Relaxed surfaces of Cu3In7 (Im-3m)

Miller indices refer to the conventional cell with roughly a = 9.3 Å. A slab's termination, or an adsorbate's site, needn't be the most stable one. Unless it was free, the lattice is the bulk crystal's, which may come from another functional.

A (211) slab (18 Cu and 42 In atoms), relaxed in r2SCAN with the first 24 atoms held:
60
Lattice="8.1633 0 0 0 13.3306 0 0 0 25.8846" pbc="T T F"
In 2.785 0 11.018
In 8.1 0 11.018
In 1.361 3.333 11.018
In 1.361 9.998 11.018
In 4.082 4.999 11.98
In 4.082 8.332 11.98
Cu 6.256 6.665 12.169
In 6.328 2.17 12.271
In 6.328 11.161 12.271
Cu 3.534 2.336 12.367
In 0.886 6.665 12.361
Cu 3.534 10.994 12.367
In 4.556 0 13.524
Cu 1.908 4.329 13.517
Cu 1.908 9.002 13.517
In 7.277 4.495 13.614
In 7.277 8.835 13.614
Cu 7.35 0 13.716
In 1.361 1.666 13.904
In 1.361 11.664 13.904
In 4.082 3.333 14.866
In 2.658 6.665 14.866
In 5.506 6.665 14.866
In 4.082 9.998 14.866
In 6.196 9.838 7.315
In 1.435 1.601 8.113
In 1.507 11.612 8.125
In 6.375 13.255 8.331
In 3.391 8.62 8.52
Cu 3.537 13.307 8.513
In 3.324 4.647 8.559
Cu 0.647 9.177 8.648
Cu 0.696 4.095 8.676
In 6.427 4.862 9.25
In 1.207 6.634 9.285
In 4.603 2.158 9.624
Cu 7.362 2.289 9.657
Cu 7.333 10.976 9.7
In 4.526 11.115 9.758
Cu 4.614 6.634 9.976
In 6.754 8.173 9.965
In 6.892 11.664 15.826
Cu 0.796 13.322 15.878
In 3.529 0.034 16.219
Cu 6.221 4.372 16.202
In 0.886 4.451 16.232
In 0.885 8.912 16.173
Cu 6.24 8.994 16.179
In 7.265 1.919 16.39
Cu 4.785 2.356 17.198
Cu 4.779 10.955 17.265
Cu 1.934 6.673 17.37
In 7.243 6.684 17.538
In 4.073 5.009 17.78
In 4 8.366 17.768
In 2.111 11.115 17.752
In 2.192 2.287 17.92
In 5.686 13.325 18.381
In 0.483 0.023 18.741
In 7.16 9.974 18.748

A (111) slab (24 Cu and 56 In atoms), relaxed in r2SCAN with the first 38 atoms held:
80
Lattice="13.3306 0 0 6.6653 11.5446 0 0 0 25.0974" pbc="T T F"
Cu 6.665 1.15 10.641
Cu 4.329 5.197 10.641
Cu 9.002 5.197 10.641
In 2.17 1.253 10.713
In 11.161 1.253 10.713
In 6.665 9.039 10.713
In 11.664 4.81 11.188
In 14.997 4.81 11.188
In 9.998 7.696 11.188
In 16.663 7.696 11.188
In 11.664 10.583 11.188
In 14.997 10.583 11.188
In 4.495 2.595 11.663
In 8.835 2.595 11.663
Cu 13.331 2.698 11.735
In 6.665 6.354 11.663
Cu 9.002 10.196 11.735
Cu 17.659 10.196 11.735
In 0 0 12.485
In 13.331 7.696 12.612
In 6.665 1.343 13.435
Cu 13.331 4.999 13.362
In 4.495 5.101 13.435
In 8.835 5.101 13.435
Cu 10.994 9.045 13.362
Cu 15.667 9.045 13.362
In 3.333 0 13.909
In 9.998 0 13.909
In 1.666 2.886 13.909
In 11.664 2.886 13.909
In 4.999 8.658 13.909
In 8.332 8.658 13.909
In 11.161 6.444 14.384
In 15.501 6.444 14.384
In 13.331 10.202 14.384
Cu 4.329 2.499 14.456
Cu 9.002 2.499 14.456
Cu 6.665 6.546 14.456
In 0 0 7.177
In 13.331 5.38 7.96
In 11.324 8.855 7.96
In 15.337 8.855 7.96
Cu 2.311 1.335 8.119
Cu 11.019 1.335 8.119
Cu 6.665 8.876 8.119
In 4.926 0.849 8.392
In 8.404 0.849 8.392
In 3.198 3.842 8.392
In 10.132 3.842 8.392
In 4.937 6.854 8.392
In 8.393 6.854 8.392
In 13.331 2.564 8.829
In 8.886 10.263 8.829
In 17.776 10.263 8.829
Cu 10.966 6.331 9.1
Cu 15.695 6.331 9.1
Cu 13.331 10.426 9.1
In 6.665 3.848 9.604
In 13.331 7.696 9.827
In 0 0 15.271
In 6.665 3.848 15.494
Cu 2.364 1.365 15.997
Cu 10.966 1.365 15.997
Cu 6.665 8.815 15.997
In 13.331 5.133 16.268
In 11.11 8.978 16.268
In 15.551 8.978 16.268
In 4.937 0.842 16.705
In 8.393 0.842 16.705
In 3.198 3.855 16.705
In 10.132 3.855 16.705
In 4.926 6.848 16.705
In 8.404 6.848 16.705
Cu 11.019 6.362 16.978
Cu 15.642 6.362 16.978
Cu 13.331 10.365 16.978
In 13.331 2.317 17.137
In 8.672 10.386 17.137
In 17.99 10.386 17.137
In 13.331 7.696 17.921

A (321) slab (30 Cu and 70 In atoms), relaxed in r2SCAN:
100
Lattice="8.1633 0 0 -2.7211 20.3628 0 0 0 26.1832" pbc="T T F"
In 1.746 7.809 6.948
In 6.585 2.197 7.192
Cu 4.314 8.191 7.427
In 6.306 12.52 7.55
In 6.906 8.424 7.598
In -1.225 17.777 7.647
In 0.547 14.443 7.67
Cu -1.98 15.238 7.703
In -0.114 5.414 7.861
In 4.991 5.691 7.953
In 1.447 0.628 8.142
In 3.813 10.638 8.121
In 3.743 14.423 8.145
In 3.611 19.386 8.071
Cu 0.808 19.323 8.345
In 3.319 3.318 8.397
Cu 2.081 12.519 8.61
In 1.835 16.917 8.888
Cu 4.667 16.89 8.902
Cu 0.631 3.049 8.96
In 0.532 10.533 9.06
Cu 0.555 7.876 9.698
In 4.554 0.978 9.786
Cu 7.342 1.055 9.795
In 3.263 7.656 9.769
In -1.404 15.48 10.198
In 6.552 3.638 10.328
In 1.737 5.163 10.319
Cu 3.724 12.277 10.467
In 6.453 12.178 10.551
In 5.4 18.898 10.627
Cu 4.489 5.32 10.73
In 6.51 7.018 10.81
In 1.483 13.721 10.842
In 0.144 18.775 10.853
Cu -0.892 9.606 11.229
In 1.306 1.75 11.26
In 4.511 9.811 11.281
In 3.648 16.507 11.422
Cu 0.901 16.235 11.656
In 1.303 8.486 12.212
In 6.339 0.344 12.305
In 3.992 3.233 12.299
Cu 3.566 0.55 12.383
In 4.686 14.005 12.418
Cu -0.699 14.14 12.416
Cu 6.152 4.913 12.816
In 0.735 4.959 12.964
In 4.034 6.584 13.035
In -0.096 11.574 13.1
In 2.817 11.698 13.084
In -1.312 16.688 13.148
In 1.986 18.313 13.219
Cu 4.732 18.359 13.367
Cu 1.877 2.359 13.8
Cu 3.42 9.132 13.767
In 6.198 9.267 13.765
In 7.267 2.565 13.879
In -1.271 20.039 13.885
In 1.418 14.786 13.972
Cu 1.82 7.037 14.527
In 7.236 6.765 14.762
In 4.136 1.159 14.923
In -1.79 13.461 14.903
Cu 3.613 13.666 14.954
In 2.577 4.497 15.33
In 1.238 9.55 15.341
In 4.374 16.253 15.374
Cu -1.768 17.952 15.453
In 5.484 4.374 15.556
In 4.431 11.093 15.632
Cu -1.003 10.995 15.716
In 0.984 18.109 15.864
In 4.333 19.634 15.855
In 4.125 7.792 15.985
In 0.888 1.931 16.397
Cu 6.263 1.854 16.388
In -0.542 15.616 16.414
Cu 2.166 15.395 16.485
In 2.189 12.738 17.124
Cu 2.09 20.223 17.223
In 0.886 6.355 17.295
Cu 6.217 6.381 17.282
Cu 0.64 10.753 17.574
Cu 1.913 3.949 17.839
In -0.598 19.954 17.786
In 3.995 2.281 18.042
In -1.022 8.848 18.038
In 7.274 3.886 18.112
In -1.092 12.634 18.062
In -2.27 17.581 18.23
In 2.835 17.858 18.322
In 3.946 5.494 18.536
Cu 4.701 8.034 18.48
In 2.175 8.829 18.513
In 4.579 10.751 18.633
In 3.978 14.848 18.585
Cu -1.593 15.08 18.756
In 7.02 0.712 18.991
In 0.975 15.462 19.236

A (332) slab (36 Cu and 84 In atoms), relaxed in r2SCAN with the first 47 atoms held:
120
Lattice="13.3306 0 0 0 15.6315 0 0 0 26.4984" pbc="T T F"
In 4.999 2.132 11.091
In 8.332 2.132 11.091
In 0 8.989 11.196
Cu 0 14.064 11.189
In 4.495 14.177 11.243
In 8.835 14.177 11.243
In 0 3.734 11.29
In 2.17 0.033 11.944
In 11.161 0.033 11.944
In 6.665 10.476 11.897
Cu 6.665 0.147 11.998
In 6.665 5.222 11.991
In 1.666 12.079 12.096
In 11.664 12.079 12.096
Cu 4.329 6.68 12.495
Cu 9.002 6.68 12.495
In 3.333 9.237 12.598
In 9.998 9.237 12.598
Cu 4.329 11.793 12.702
Cu 9.002 11.793 12.702
In 1.666 6.395 13.101
In 11.664 6.395 13.101
Cu 6.665 2.695 13.199
In 6.665 13.252 13.206
In 2.17 2.809 13.253
In 11.161 2.809 13.253
In 6.665 7.997 13.299
In 0 14.739 13.907
In 4.495 4.296 13.954
In 8.835 4.296 13.954
Cu 0 4.41 14.007
In 0 9.485 14.001
In 4.999 0.711 14.106
In 8.332 0.711 14.106
Cu 2.336 10.944 14.504
Cu 10.994 10.944 14.504
In 3.333 13.5 14.608
In 9.998 13.5 14.608
Cu 2.336 0.425 14.712
Cu 10.994 0.425 14.712
In 4.999 10.658 15.11
In 8.332 10.658 15.11
In 0 1.884 15.215
Cu 0 6.959 15.209
In 4.495 7.072 15.262
In 8.835 7.072 15.262
In 0 12.26 15.309
In 4.435 5.799 7.498
In 8.896 5.799 7.498
Cu 0 5.449 7.597
In 1.856 7.311 7.743
In 11.475 7.311 7.743
In 6.665 2.088 7.912
In 1.765 3.618 8.031
In 11.566 3.618 8.031
In 6.665 12.263 8.03
In 3.543 0.694 8.449
In 9.788 0.694 8.449
Cu 6.665 7.243 8.431
Cu 4.353 13.771 8.679
Cu 8.978 13.771 8.679
Cu 4.303 3.286 8.776
Cu 9.028 3.286 8.776
In 1.852 10.015 8.913
In 11.478 10.015 8.913
In 1.722 13.487 9.004
In 11.608 13.487 9.004
In 6.665 15.087 9.109
In 6.665 4.702 9.2
Cu 6.665 9.8 9.288
In 0 0.913 9.685
In 4.591 8.186 9.658
In 8.74 8.186 9.658
In 4.379 11.32 9.853
In 8.951 11.32 9.853
Cu 0 11.627 10.045
In 0 6.276 10.075
Cu 2.323 2.395 10.49
Cu 11.008 2.395 10.49
In 3.367 5.03 10.583
In 9.963 5.03 10.583
Cu 2.343 7.517 10.771
Cu 10.987 7.517 10.771
In 6.665 3.454 15.934
In 2.1 8.544 15.889
In 11.231 8.544 15.889
In 6.665 13.814 15.966
In 1.639 4.901 16.065
In 11.692 4.901 16.065
Cu 6.665 8.656 16.056
Cu 4.315 15.183 16.442
Cu 9.016 15.183 16.442
Cu 4.299 4.736 16.639
Cu 9.031 4.736 16.639
In 3.248 1.9 16.904
In 10.082 1.9 16.904
Cu 6.665 11.16 17.144
In 6.665 0.861 17.434
In 2.228 11.354 17.352
In 11.103 11.354 17.352
In 6.665 6.229 17.543
In 1.802 14.712 17.531
In 11.529 14.712 17.531
Cu 0 12.79 17.859
In 4.663 12.868 17.963
In 8.668 12.868 17.963
In 0 7.509 18.132
In 0 1.95 18.188
In 4.883 9.362 18.156
In 8.448 9.362 18.156
Cu 2.487 3.906 18.331
Cu 10.844 3.906 18.331
Cu 2.28 8.919 18.477
Cu 11.05 8.919 18.477
In 3.151 6.444 18.674
In 10.18 6.444 18.674
In 5.132 3.554 19.053
In 8.199 3.554 19.053
In 0 4.746 19.058
In 0 10.36 19.17
